Relaxed structures: I4/mmm Sr2ZnN2(110) on I-42d CuInS2(101)

1 cell of Sr2ZnN2(110) on 1 of CuInS2(101), with [1-10] along [010]; the film is strained by +1.2% and −3.1% in the plane and +0.8% along its normal. The learned potential PET-MAD placed the film on the substrate, for up to three pairs of terminations. DFT then relaxed up to 6 Å on each side of the interface, with the rest of the substrate held and the rest of the film rigid, and the same atoms of each slab alone.

The interface (10 Cu, 10 In, 18 N, 20 S, 18 Sr and 9 Zn atoms), relaxed in r2SCAN+rVV10:
85
Lattice="5.4971 0 0 2.7485 6.1944 0 0 0 60.48" pbc="T T F"
S 6.85 5.666 6.606
S 4.359 3.288 7.806
In 3.139 1.217 7.89
In 2.766 5.019 8.471
S 1.265 0.827 9.388
Cu 5.394 2.672 9.746
S 6.734 4.461 10.39
Cu 2.767 0.115 10.992
S 4.109 1.922 11.502
In 2.748 3.852 12.25
S 4.282 5.705 12.865
In 5.497 1.364 13.481
S 6.871 3.289 14.24
Cu 5.497 5.071 14.713
S 3.963 0.73 15.329
Cu 2.748 2.584 15.944
S 4.123 4.367 16.417
In 5.497 0.097 17.176
S 1.534 1.95 17.792
In 5.497 3.803 18.408
S 6.871 5.728 19.166
Cu 2.748 1.316 19.639
S 3.963 3.17 20.255
Cu 2.748 5.023 20.871
S 1.374 0.611 21.344
In 5.497 2.536 22.102
S 7.031 4.389 22.718
In 2.748 0.048 23.334
S 4.123 1.972 24.093
Cu 2.748 3.755 24.565
S 3.963 5.609 25.181
Cu 5.459 1.227 25.843
S 6.817 3.051 26.203
In 5.499 4.989 27.03
S 4.305 0.584 27.768
In 2.746 2.477 28.137
S 3.914 4.56 28.895
S 1.263 1.844 29.941
Cu 4.914 0.122 29.972
Cu 5.054 3.32 30.285
Sr 4.832 5.931 31.914
N 7.501 6.044 31.915
Zn 4.777 1.66 32.121
Sr 2.128 3.635 32.099
N 4.792 3.476 32.251
Zn 2.067 1.767 34.728
Sr 7.565 6.009 34.718
N 4.807 6.167 34.662
N 2.075 3.57 34.779
Sr 4.827 3.706 34.782
Zn 4.816 1.773 37.466
N 4.819 3.563 37.467
Sr 2.068 3.719 37.466
Sr 4.815 6.021 37.464
N 7.561 6.178 37.464
Zn 2.067 1.773 40.203
N 2.071 3.563 40.204
Sr 4.817 3.719 40.203
Sr 7.564 6.021 40.202
N 4.812 6.178 40.202
Zn 4.816 1.773 42.94
N 4.819 3.563 42.941
Sr 2.068 3.719 42.94
Sr 4.815 6.021 42.939
N 7.561 6.178 42.939
Zn 2.067 1.773 45.678
N 2.071 3.563 45.679
Sr 4.817 3.719 45.678
Sr 7.564 6.021 45.676
N 4.812 6.178 45.676
Zn 4.816 1.773 48.415
N 4.819 3.563 48.416
Sr 2.068 3.719 48.415
Sr 4.815 6.021 48.414
N 7.561 6.178 48.414
Sr 4.815 3.703 51.128
Sr 7.563 6.04 51.127
Zn 2.066 1.774 51.156
N 2.066 3.573 51.161
N 4.81 6.167 51.157
N 4.812 3.571 53.772
Sr 2.069 3.773 53.822
Sr 4.817 5.972 53.82
N 7.554 6.169 53.77
Zn 4.813 1.773 53.899

The strained slab of I4/mmm Sr2ZnN2(110) alone (18 N, 18 Sr and 9 Zn atoms), relaxed in r2SCAN+rVV10:
45
Lattice="5.4971 0 0 2.7485 6.1944 0 0 0 35.84" pbc="T T F"
Zn 4.795 1.776 6.957
Sr 2.048 3.769 7.034
Sr 4.797 5.977 7.033
N 4.797 3.577 7.09
N 7.54 6.169 7.089
Zn 2.047 1.777 9.704
N 2.049 3.578 9.701
Sr 4.797 3.702 9.726
Sr 7.545 6.046 9.726
N 4.794 6.17 9.699
Zn 4.797 1.777 12.446
N 4.8 3.567 12.447
Sr 2.049 3.724 12.446
Sr 4.796 6.026 12.444
N 7.542 6.182 12.444
Zn 2.048 1.777 15.183
N 2.051 3.567 15.184
Sr 4.798 3.724 15.183
Sr 7.545 6.026 15.182
N 4.793 6.182 15.182
Zn 4.797 1.777 17.92
N 4.8 3.567 17.922
Sr 2.049 3.724 17.92
Sr 4.796 6.026 17.919
N 7.542 6.182 17.919
Zn 2.048 1.777 20.658
N 2.051 3.567 20.659
Sr 4.798 3.724 20.658
Sr 7.545 6.026 20.656
N 4.793 6.182 20.656
Zn 4.797 1.777 23.395
N 4.8 3.567 23.396
Sr 2.049 3.724 23.395
Sr 4.796 6.026 23.393
N 7.542 6.182 23.394
Zn 2.047 1.778 26.136
N 2.047 3.578 26.141
Sr 4.796 3.707 26.108
Sr 7.544 6.044 26.107
N 4.791 6.171 26.137
N 7.535 6.173 28.75
N 4.793 3.575 28.752
Sr 2.05 3.778 28.802
Sr 4.798 5.976 28.8
Zn 4.794 1.778 28.879

The interface (10 Cu, 10 In, 18 N, 20 S, 18 Sr and 9 Zn atoms), relaxed in r2SCAN+rVV10:
85
Lattice="5.4971 0 0 2.7485 6.1944 0 0 0 61.44" pbc="T T F"
S 1.465 2.058 6.893
Cu 5.491 0.662 7.529
Cu 5.807 3.42 8.18
S 6.739 5.568 8.36
In 2.645 1.441 8.94
S 4.224 3.237 9.724
In 2.75 5.154 10.309
S 1.394 0.859 11.048
Cu 5.51 2.629 11.531
S 6.712 4.486 12.142
Cu 2.748 0.145 12.758
S 4.123 1.927 13.231
In 2.748 3.852 13.99
S 4.282 5.705 14.605
In 5.497 1.364 15.221
S 6.871 3.289 15.98
Cu 5.497 5.071 16.453
S 3.963 0.73 17.069
Cu 2.748 2.584 17.684
S 4.123 4.367 18.157
In 5.497 0.097 18.916
S 1.534 1.95 19.532
In 5.497 3.803 20.148
S 6.871 5.728 20.906
Cu 2.748 1.316 21.379
S 3.963 3.17 21.995
Cu 2.748 5.023 22.611
S 1.374 0.611 23.084
In 5.497 2.536 23.842
S 7.031 4.389 24.458
In 2.748 0.048 25.074
S 4.135 1.959 25.83
Cu 2.785 3.754 26.29
S 3.953 5.629 26.92
Cu 5.426 1.256 27.605
S 1.39 3.012 27.965
In 5.59 4.994 28.671
S 4.233 0.671 29.475
In 2.513 2.412 30.077
S 4.259 4.212 30.567
N 2.027 2.243 32.168
Sr 4.899 1.967 32.456
Zn 2.053 4.09 32.503
Sr 4.864 5.991 32.765
N 7.501 5.786 33.056
N 4.837 2.518 35.213
Sr 2.086 2.368 35.357
Zn 4.828 4.313 35.374
Sr 4.831 0.036 35.471
N 4.812 6.125 35.473
Sr 2.078 0.066 38.129
Sr 4.825 2.368 38.127
N 2.074 2.524 38.127
Zn 2.077 4.314 38.129
N 7.577 6.103 38.13
Sr 4.826 0.066 40.866
Sr 2.076 2.368 40.865
N 4.822 2.524 40.865
Zn 4.825 4.314 40.866
N 4.829 6.103 40.867
Sr 2.078 0.066 43.603
Sr 4.825 2.368 43.602
N 2.074 2.524 43.602
Zn 2.077 4.314 43.603
N 7.577 6.103 43.605
Sr 4.826 0.066 46.341
Sr 2.076 2.368 46.339
N 4.822 2.524 46.339
Zn 4.825 4.314 46.341
N 4.829 6.103 46.342
Sr 2.078 0.066 49.078
Sr 4.825 2.368 49.077
N 2.074 2.524 49.077
Zn 2.077 4.314 49.078
N 7.577 6.103 49.079
Sr 4.825 0.05 51.791
Sr 2.075 2.386 51.79
N 4.819 2.514 51.82
Zn 4.824 4.314 51.819
N 4.824 6.114 51.824
N 2.066 2.515 54.433
N 7.57 6.112 54.435
Sr 2.079 0.12 54.485
Sr 4.827 2.318 54.483
Zn 2.074 4.314 54.562
